Relaxed structures from a DFT study of interstitial H near the interface of amorphous HfO2 on amorphous SiO2

They can include metastable forms and reference structures, such as a clean host or a free molecule. Learned potentials proposed many of the starting structures, and made any amorphous part.

A periodic cell (HHf80O300Si70, charge -1), relaxed in HSE06:
451
Lattice="11 11 0 -11 11 0 0 0 24.3671" pbc="T T T"
O 7.004 14.613 0.054
Hf -2.972 18.293 0.143
Hf -3.04 7.313 0.166
Hf 3.385 10.794 0.237
Si 8.023 13.353 0.188
Hf -7.743 10.757 0.282
O 0.761 19.661 0.431
O 1.289 14.321 0.504
O 1.193 3.278 0.582
O 0.922 8.858 0.659
Hf -6.76 7.562 0.886
Hf 4.335 7.577 0.911
O 7.093 12.23 0.957
O -1.597 13.744 1.036
O -1.671 2.785 1.083
Hf -0.427 4.648 1.159
O 6.251 8.002 1.168
Hf -0.37 15.586 1.155
Hf -0.219 21.258 1.231
O -4.885 7.965 1.25
O -9.476 11.272 1.282
O 1.761 11.449 1.315
O -2.322 5.675 1.443
O -1.959 19.693 1.379
Hf 7.306 10.074 1.471
Hf -0.028 10.555 1.506
O -2.285 16.821 1.49
O -2.162 8.428 1.56
Hf -3.858 9.975 1.657
O -3.98 12.051 1.708
O 3.557 9.356 1.844
O 4.125 11.941 1.839
O -7.739 9.199 1.891
O -7.096 11.839 1.928
O -1.963 10.844 1.961
O 9.095 11.117 1.984
Hf 2.477 13.281 1.982
Hf -8.801 13.112 2.12
O 0.632 5.897 2.303
O 0.665 16.862 2.271
O 3.42 6.713 2.475
O 4.231 14.423 2.522
O 3.429 17.644 2.472
O -6.841 14.352 2.552
Hf 5.74 12.951 2.719
Hf -5.415 12.847 2.849
O 5.894 10.806 2.937
Hf -2.099 12.675 2.908
O 0.215 20.079 2.924
O 0.23 1.565 3.038
O 0.207 9.141 3.013
O -0.12 12.161 3.013
O 7.432 14.033 3.008
Hf -1.715 1.885 3.105
O -5.448 10.54 3.077
O -3.74 14.086 3.059
Hf 1.613 7.638 3.238
O -1.222 15.149 3.192
Hf -3.111 15.96 3.223
Hf 1.617 18.575 3.195
O -1.146 4.129 3.252
Hf -3.05 4.991 3.251
O 7.545 9.111 3.273
O 1.36 14.382 3.252
O 1.633 3.558 3.445
Hf -1.654 19.276 3.41
Hf -1.673 8.37 3.495
O -3.514 9.163 3.489
Hf 3.754 10.515 3.487
Hf -7.433 10.358 3.568
O -5.056 16.539 3.644
Hf 3.976 5.051 3.68
O -4.966 5.534 3.678
Hf 4.071 16.134 3.725
O 2.537 12.074 3.816
O -8.444 12.04 3.985
Hf 0.412 5.009 4.347
O 8.202 11.592 4.342
Hf 0.339 15.949 4.289
O -2.67 17.681 4.35
O -2.619 6.697 4.365
O -0.069 7.128 4.435
O 2.769 8.809 4.422
O -2.961 11.539 4.387
O -0.104 18.073 4.38
O -8.315 8.654 4.515
O 2.202 6.011 4.625
O 5.321 12.688 4.612
O 2.175 16.916 4.569
Hf 6.693 10.076 4.837
O -5.558 12.536 4.815
Hf 0.985 12.9 4.84
Hf 1.115 1.996 5.037
Hf -4.517 10.148 4.962
O -1.015 2.332 5.219
O 4.699 10.187 5.2
O -1.097 13.28 5.192
O 3.835 14.854 5.287
O -1.729 20.087 5.294
O 6.131 8.182 5.444
O -1.661 9.111 5.423
O -6.525 10.156 5.351
O -7.075 14.877 5.362
O -3.337 4.454 5.492
O -4.935 8.183 5.524
O -3.39 15.441 5.461
O 4.469 6.298 5.607
O 4.474 17.241 5.574
Hf -4.445 6.24 5.739
O 0.247 11.134 5.662
O -10.723 11.177 5.735
O 1.227 14.797 5.721
Hf -4.476 17.226 5.668
O 1.289 3.891 5.85
O -0.801 5.299 6.046
O -0.843 16.268 6.002
Hf 4.11 8.383 6.123
Hf -1.846 11.337 6.062
Hf 9.186 11.375 6.084
Hf -1.15 7.303 6.249
Hf -6.939 8.323 6.18
Hf -1.21 18.259 6.191
Hf 4.379 13.175 6.314
Hf -6.56 13.182 6.412
Hf -1.948 14.581 6.548
Hf 2.685 16.105 6.541
Hf -1.895 3.633 6.608
Hf 2.777 5.155 6.617
O 2.368 12.604 6.559
O 7.287 10.68 6.672
O -8.581 12.643 6.673
O -3.732 10.632 6.764
O -2.933 6.811 7.09
O -2.979 17.784 7.066
O 0.41 19.018 7.103
O 0.475 8.047 7.168
Hf 0.81 10.092 7.21
O -2.672 12.818 7.181
O 8.347 12.86 7.161
O 2.763 9.704 7.328
Hf 0.751 21.056 7.291
O 3.135 17.949 7.443
O 3.166 7.024 7.483
O -8.316 9.621 7.466
O 4.864 11.554 7.513
O -6.148 11.545 7.614
O 5.862 13.881 7.557
O -5.103 13.868 7.662
O 9.749 10.341 7.778
O -1.19 10.361 7.778
O -5.97 8.729 7.941
O 5.07 8.751 7.889
O 3.389 14.664 7.894
O 0.009 3.069 8.044
O 3.418 3.689 7.985
O -5.14 5.783 8.049
O -0.008 14.034 8.002
O 1.213 16.503 7.99
O 1.269 5.514 8.058
O -5.195 16.756 8.129
Hf 6.731 12.002 8.208
Hf -4.246 11.955 8.275
Hf 1.807 13.222 8.438
Hf 1.821 2.244 8.541
O -2.197 4.248 8.534
O -2.2 15.255 8.47
O 0.909 11.43 8.701
O -10.165 11.489 8.719
Hf 1.669 18.419 8.746
Hf 1.671 7.419 8.809
Hf 4 10.339 8.927
Hf -3.206 6.043 8.964
Hf -7.013 10.307 9
Hf -3.217 17.023 8.951
Hf 5.101 15.006 9.197
Hf -0.194 15.625 9.207
Hf -0.161 4.643 9.276
O -1.202 6.5 9.275
Hf 4.894 7.368 9.325
Hf -5.888 15.008 9.282
O -1.222 17.496 9.257
Hf -6.093 7.359 9.377
O 3.327 12.28 9.48
O 0.419 19.966 9.515
O 0.414 8.932 9.63
O -4.935 10.421 9.638
O 6.075 10.467 9.575
O -7.709 12.247 9.561
O 8.416 12.153 9.637
O -7.82 8.424 9.722
O 3.18 8.496 9.667
Hf -0.899 10.777 9.741
Hf 10.05 10.864 9.745
O -2.587 12.094 9.679
O -4.066 7.592 9.84
O 6.922 7.599 9.806
O 3.829 16.746 9.883
O 3.799 5.789 9.972
O 5.971 13.22 10.013
O -5.05 13.193 10.106
O -4.154 4.639 10.179
O 1.395 14.55 10.228
O -4.11 15.609 10.209
O 1.391 3.544 10.323
O 1.071 6.266 10.519
O 1.09 17.31 10.469
O 9.05 9.289 10.612
Hf -3.026 13.889 10.596
Hf 7.983 13.947 10.553
O -1.941 9.255 10.675
Hf -0.572 18.72 10.848
O -1.146 3.706 10.923
Hf -0.588 7.665 10.92
O -1.162 14.685 10.873
Hf -3.946 9.345 11.017
Hf 7.041 9.368 10.959
O 3.988 14.63 10.981
O -0.163 11.9 11.134
O -7.012 14.632 11.053
O -0.204 0.915 11.193
O -5.876 8.316 11.335
O 5.12 8.348 11.289
O -7.124 10.559 11.309
O 3.882 10.589 11.255
Hf -6.797 12.654 11.414
Hf 4.204 12.667 11.357
Hf 2.605 16.069 11.406
Hf 2.604 5.075 11.472
Hf 0.303 13.622 11.83
Hf 0.282 2.616 11.938
O -2.028 6.608 11.905
O -1.984 17.694 11.887
O 7.345 10.892 12.15
Si 4.175 9.318 12.201
O -3.654 10.873 12.191
Si -6.814 9.289 12.252
O 2.39 12.889 12.33
O -8.625 12.883 12.375
O 7.856 13.445 12.411
O -3.157 13.425 12.46
O 0.342 19.091 12.531
O 0.357 7.855 12.613
O 1.043 15.408 12.831
O -5.568 12.536 12.94
O 5.443 12.571 12.874
O 1.017 4.349 13.031
O 3.498 5.943 13.016
O -3.722 8.19 12.986
O 7.263 8.25 12.956
O 2.918 8.717 13.015
Si 7.005 12.2 13.018
O 3.502 16.878 12.995
O -8.041 8.688 13.113
Si -4.001 12.173 13.066
Si -2.607 7.019 13.325
Si -2.581 18.124 13.292
O -5.767 9.728 13.446
O 5.206 9.764 13.408
O 0.337 13.007 13.737
O 0.352 1.914 13.83
Si 1.822 12.413 13.803
O 1.76 10.83 13.88
Si -9.118 12.447 13.887
O -3.297 5.818 14.145
Si 6.187 8.72 14.137
O -8.937 10.887 14.091
O -3.281 16.919 14.094
Si 0.071 18.724 14.065
Si 0.047 7.583 14.159
Si -4.813 8.645 14.156
O -1.322 15.237 14.168
O -1.558 7.757 14.32
Si 2.226 9.383 14.336
Si 0.271 15.655 14.267
O -1.533 18.872 14.281
O -1.348 4.151 14.388
Si 4.348 6.095 14.369
O -5.612 7.279 14.391
O 5.38 7.367 14.444
Si 4.332 17.027 14.364
Si 0.25 4.558 14.49
Si -8.645 9.372 14.466
O 0.461 17.231 14.487
O -3.534 11.897 14.589
O 7.454 11.949 14.555
O 5.047 15.59 14.632
O -5.884 15.678 14.581
O 0.424 6.137 14.724
O 2.828 12.987 14.905
O -8.164 13.212 14.924
O 0.952 8.633 14.968
O 0.986 19.694 14.968
Si -2.551 15.839 15.053
Si -2.618 4.782 15.196
O -3.93 9.35 15.309
O 7.1 9.432 15.27
O 3.309 9.47 15.518
O 0.834 14.951 15.592
O 3.491 6.318 15.745
O -7.578 9.318 15.683
Si 7.758 10.888 15.708
O -3.708 14.885 15.694
O -3.792 3.821 15.795
Si -3.342 10.825 15.755
O 3.525 17.334 15.757
O 0.74 3.899 15.88
Si -5.322 14.983 15.932
Si 5.589 14.909 16.004
O 9.329 10.966 16.148
O -1.799 10.855 16.282
O -5.978 13.535 16.251
O 4.926 13.456 16.323
O -1.797 16.588 16.27
O -1.975 5.587 16.439
Si 3.379 12.985 16.419
Si -7.516 13.064 16.391
O 0.283 12.516 16.708
O 0.425 1.439 16.883
O -7.741 11.578 16.944
Si 0.887 14.036 16.905
Si 3.385 9.998 17.032
O -4.234 11.271 17.016
Si -7.589 10.003 17.148
O 7.042 11.296 17.087
O 3.041 11.564 17.093
Si 0.98 2.96 17.163
Si 4.202 6.216 17.201
O 5.076 15.844 17.242
O -5.842 15.898 17.185
Si 4.3 17.279 17.189
O 2.459 13.996 17.287
O 2.586 2.97 17.395
O -5.49 7.347 17.377
Si -0.965 11.711 17.384
Si 10.087 11.674 17.407
O 5.208 7.436 17.538
O 4.899 9.952 17.462
Si -2.112 16.832 17.824
Si -2.006 5.771 18.032
O 2.511 9.056 18.001
O -6.229 9.839 17.954
O -3.418 17.701 17.963
O -8.654 9.211 18.069
O -1.885 12.878 18.058
O 0.048 14.685 18.118
O -1.76 1.828 18.2
Si 6.223 10.434 18.151
O 3.075 6.41 18.346
Si -4.789 10.437 18.26
O 3.233 17.651 18.341
O 0.252 3.453 18.53
O -0.671 6.528 18.521
O -3.247 6.632 18.492
O 10.399 10.559 18.541
O -2.452 15.406 18.491
O -0.886 17.585 18.517
Si -4.483 7.6 18.621
Si 6.422 7.561 18.594
O -3.909 9.114 18.563
O 6.958 9.081 18.643
O -0.508 10.75 18.61
O -2.201 4.342 18.741
Si -1.375 14.25 18.746
Si -1.245 3.103 19.065
Si 2.695 7.837 19.056
Si 2.597 18.959 19.081
O 5.968 11.351 19.435
O -4.844 11.412 19.526
O 1.201 18.523 19.676
O 1.325 7.606 19.814
Si -0.226 7.251 19.892
Si -0.347 18.228 19.885
O -5.161 7.267 20.045
O 6.015 7.035 20.076
O -0.997 8.651 20.132
Si 9.919 10.229 20.056
Si -0.977 10.258 20.09
O 3.787 8.311 20.167
O -1.091 19.628 20.233
O -7.454 8.448 20.313
O 8.442 10.81 20.336
O -1.219 14.127 20.335
O -2.462 10.759 20.431
Si 7.027 11.518 20.63
O -1.324 2.863 20.676
Si -3.822 11.534 20.761
O 7.204 13.095 20.829
O -3.529 13.075 21.03
O -0.49 6.237 21.129
Si 4.825 7.475 21.094
Si -6.309 7.626 21.116
O 10.931 10.95 21.1
O -0.558 17.169 21.095
O -0.004 10.891 21.219
Si -2.371 14.12 21.446
Si -2.63 2.85 21.642
O 4.002 6.22 21.689
O 3.976 17.292 21.671
O -3.209 15.467 21.751
O 6.364 10.874 21.934
O -3.184 4.314 22.024
O -4.564 10.919 22.038
O 5.489 8.405 22.261
O -5.607 8.517 22.288
O 1.145 12.865 22.536
O 1.018 18.526 22.515
O 0.993 1.882 22.601
Si -10.57 11.347 22.579
O -5.77 15.158 22.643
O 5.191 15.191 22.628
Si -0.364 6.635 22.699
O 0.969 7.61 22.703
Si 0.518 11.369 22.665
O 2.609 15.133 22.671
Si -0.349 17.593 22.654
O 2.628 4.09 22.805
O -1.62 13.669 22.797
Si 3.89 16.144 22.818
Si 3.93 5.096 22.876
O -9.278 10.296 22.905
Si 6.181 9.692 22.98
O 1.814 10.319 22.994
O 8.577 13.043 23.048
Si -4.239 15.507 23.022
Si -4.334 4.58 23.149
Si -4.874 9.742 23.066
O -1.605 18.448 23.127
O -1.652 7.439 23.166
Si 1.593 19.683 23.445
Si 1.966 2.8 23.543
Si 2.05 13.837 23.463
O -4.305 6.097 23.595
Si 1.631 8.735 23.609
O -4.157 16.97 23.647
O -0.205 5.385 23.718
O -0.202 16.388 23.727
O -7.832 8.625 23.814
O 7.535 9.331 23.785
O 10.414 10.995 23.751
O 3.227 8.599 23.856
O -3.559 9.302 23.897
O -0.426 11.142 23.923
H -2.906 11.94 23.976
O -7.933 12.776 24.145
O 3.207 12.895 24.116
Si -2.516 13.324 24.119
O -3.779 14.358 24.081
O 5.301 10.305 24.205
O 3.878 16.892 24.24
O 3.986 5.899 24.267
O -5.789 10.333 24.28
